Relaxed surfaces of SmMgNi4 (F-43m)

Miller indices refer to the conventional cell with roughly a = 7.0 Å. A slab's termination, or an adsorbate's site, needn't be the most stable one. Unless it was free, the lattice is the bulk crystal's, which may come from another functional.

A (111) slab (4 Mg, 16 Ni and 4 Sm atoms), relaxed in RPBE with the first 12 atoms held:
24
Lattice="5.0449 0 0 0 8.7381 0 0 0 23.6984" pbc="T T F"
Ni 2.522 0.016 10.31
Ni 1.275 2.176 10.31
Ni 3.77 2.176 10.31
Ni 0 4.385 10.31
Ni 1.247 6.546 10.31
Ni 3.798 6.546 10.31
Mg 0 0 11.849
Mg 2.522 4.369 11.849
Ni 2.522 1.456 12.347
Ni 0 5.825 12.347
Sm 0 2.913 12.879
Sm 2.522 7.282 12.879
Mg 2.522 1.502 7.843
Ni 0 2.745 8.365
Ni 2.522 7.453 8.351
Sm 0 8.517 8.648
Sm 2.522 4.566 8.659
Ni 1.226 0.786 14.331
Ni 3.819 0.786 14.331
Ni 1.248 5.026 14.33
Ni 3.797 5.026 14.33
Ni 0 7.309 14.256
Ni 2.522 2.911 14.433
Mg 0 2.91 15.849

A (111) slab (4 Mg, 16 Ni and 4 Sm atoms), relaxed in RPBE with the first 13 atoms held:
24
Lattice="5.0449 0 0 0 8.7381 0 0 0 23.6984" pbc="T T F"
Mg 0 2.91 6.599
Ni 2.522 2.911 8.015
Ni 1.226 0.786 8.118
Ni 3.819 0.786 8.118
Ni 1.248 5.026 8.119
Ni 3.797 5.026 8.119
Ni 0 7.309 8.192
Sm 0 2.913 9.569
Sm 2.522 7.282 9.569
Ni 2.522 1.456 10.101
Ni 0 5.825 10.101
Mg 0 0 10.599
Mg 2.522 4.369 10.599
Ni 2.522 0.035 12.084
Ni 1.265 6.524 12.088
Ni 3.78 6.524 12.088
Ni 1.289 2.192 12.162
Ni 3.756 2.192 12.162
Ni 0 4.363 12.163
Sm 2.522 4.565 13.797
Sm 0 8.499 13.775
Ni 2.522 7.46 14.045
Ni 0 2.729 14.104
Mg 2.522 1.486 14.615

A (111) slab with C added as an adsorbate (1 C, 4 Mg, 16 Ni and 4 Sm atoms), relaxed in RPBE with the first 15 atoms held:
25
Lattice="5.0449 0 0 0 8.7381 0 0 0 23.6984" pbc="T T F"
Mg 2.522 1.502 6.593
Ni 0 2.745 7.115
Ni 2.522 7.453 7.101
Sm 2.522 4.566 7.409
Sm 0 8.517 7.398
Ni 2.522 0.016 9.06
Ni 1.275 2.176 9.06
Ni 3.77 2.176 9.06
Ni 0 4.385 9.06
Ni 1.247 6.546 9.06
Ni 3.798 6.546 9.06
Mg 0 0 10.599
Mg 2.522 4.369 10.599
Ni 2.522 1.456 11.097
Ni 0 5.825 11.097
Sm 0 2.903 11.56
Sm 2.522 7.295 11.803
Ni 0 7.342 13.03
Ni 1.202 0.793 13.089
Ni 3.842 0.793 13.089
Ni 1.207 5.088 13.228
Ni 3.838 5.088 13.228
Ni 2.522 2.821 13.257
C 2.523 4.34 14.191
Mg 0 2.924 14.574

A (111) slab with C added as an adsorbate (1 C, 4 Mg, 16 Ni and 4 Sm atoms), relaxed in RPBE with the first 15 atoms held:
25
Lattice="5.0449 0 0 0 8.7381 0 0 0 23.6984" pbc="T T F"
Mg 2.522 1.502 6.593
Ni 0 2.745 7.115
Ni 2.522 7.453 7.101
Sm 2.522 4.566 7.409
Sm 0 8.517 7.398
Ni 2.522 0.016 9.06
Ni 1.275 2.176 9.06
Ni 3.77 2.176 9.06
Ni 0 4.385 9.06
Ni 1.247 6.546 9.06
Ni 3.798 6.546 9.06
Mg 0 0 10.599
Mg 2.522 4.369 10.599
Ni 2.522 1.456 11.097
Ni 0 5.825 11.097
Sm 0 2.905 11.584
Sm 2.522 7.299 11.827
Ni 0 7.305 13.04
Ni 1.229 5.02 13.076
Ni 3.816 5.02 13.076
Ni 1.232 0.766 13.279
Ni 3.813 0.766 13.279
Ni 2.522 2.978 13.271
C 2.522 1.523 14.336
Mg 0 2.791 14.62

A (111) slab with C added as an adsorbate (1 C, 4 Mg, 16 Ni and 4 Sm atoms), relaxed in RPBE with the first 13 atoms held:
25
Lattice="5.0449 0 0 0 8.7381 0 0 0 23.6984" pbc="T T F"
Mg 0 2.91 6.599
Ni 2.522 2.911 8.015
Ni 1.226 0.786 8.118
Ni 3.819 0.786 8.118
Ni 1.248 5.026 8.119
Ni 3.797 5.026 8.119
Ni 0 7.309 8.192
Sm 0 2.913 9.569
Sm 2.522 7.282 9.569
Ni 2.522 1.456 10.101
Ni 0 5.825 10.101
Mg 0 0 10.599
Mg 2.522 4.369 10.599
Ni 2.522 0.035 12.094
Ni 1.297 2.175 12.189
Ni 3.748 2.175 12.189
Ni 0 4.285 12.246
Ni 1.29 6.556 12.155
Ni 3.755 6.556 12.155
C 0 5.797 13.246
Sm 2.522 4.605 13.892
Sm 0 8.519 13.858
Ni 2.522 7.534 14.144
Ni 0 2.665 14.163
Mg 2.522 1.492 14.678

A (111) slab (4 Mg, 16 Ni and 4 Sm atoms), relaxed in RPBE with the first 15 atoms held:
24
Lattice="5.0449 0 0 0 8.7381 0 0 0 23.6984" pbc="T T F"
Mg 2.522 1.502 6.593
Ni 0 2.745 7.115
Ni 2.522 7.453 7.101
Sm 2.522 4.566 7.409
Sm 0 8.517 7.398
Ni 2.522 0.016 9.06
Ni 1.275 2.176 9.06
Ni 3.77 2.176 9.06
Ni 0 4.385 9.06
Ni 1.247 6.546 9.06
Ni 3.798 6.546 9.06
Mg 0 0 10.599
Mg 2.522 4.369 10.599
Ni 2.522 1.456 11.097
Ni 0 5.825 11.097
Sm 0 2.912 11.568
Sm 2.522 7.282 11.817
Ni 0 7.3 13.04
Ni 1.214 0.806 13.079
Ni 3.831 0.806 13.079
Ni 1.237 4.997 13.077
Ni 3.808 4.997 13.077
Ni 2.522 2.905 13.16
Mg 0 2.907 14.56

A (111) slab with O added as an adsorbate (4 Mg, 16 Ni, 1 O and 4 Sm atoms), relaxed in RPBE with the first 13 atoms held:
25
Lattice="5.0449 0 0 0 8.7381 0 0 0 23.6984" pbc="T T F"
Mg 0 2.91 6.599
Ni 2.522 2.911 8.015
Ni 1.226 0.786 8.118
Ni 3.819 0.786 8.118
Ni 1.248 5.026 8.119
Ni 3.797 5.026 8.119
Ni 0 7.309 8.192
Sm 0 2.913 9.569
Sm 2.522 7.282 9.569
Ni 2.522 1.456 10.101
Ni 0 5.825 10.101
Mg 0 0 10.599
Mg 2.522 4.369 10.599
Ni 2.534 0.038 12.071
Ni 1.248 2.162 12.1
Ni 0.012 4.357 12.124
Ni 1.289 6.51 12.094
Ni 3.804 6.547 12.08
Ni 3.742 2.195 12.194
Sm 0.02 8.5 13.75
Sm 2.584 4.527 13.906
Ni 2.543 7.535 14.044
Ni 0.088 2.743 14.121
Mg 2.598 1.495 14.741
O 1.532 3.094 15.241

A (111) slab with O added as an adsorbate (4 Mg, 16 Ni, 1 O and 4 Sm atoms), relaxed in RPBE with the first 13 atoms held:
25
Lattice="5.0449 0 0 0 8.7381 0 0 0 23.6984" pbc="T T F"
Mg 0 2.91 6.599
Ni 2.522 2.911 8.015
Ni 1.226 0.786 8.118
Ni 3.819 0.786 8.118
Ni 1.248 5.026 8.119
Ni 3.797 5.026 8.119
Ni 0 7.309 8.192
Sm 0 2.913 9.569
Sm 2.522 7.282 9.569
Ni 2.522 1.456 10.101
Ni 0 5.825 10.101
Mg 0 0 10.599
Mg 2.522 4.369 10.599
Ni 2.536 0.016 12.035
Ni 1.245 6.538 12.097
Ni 3.777 6.539 12.074
Ni 1.325 2.203 12.155
Ni 3.771 2.202 12.182
Ni 5.043 4.371 12.152
Sm 2.529 4.575 13.777
Sm 5.011 8.616 13.858
Ni 2.488 7.427 14.021
Ni 0.105 2.789 14.093
Mg 2.588 1.603 14.858
O 3.249 8.523 15.29
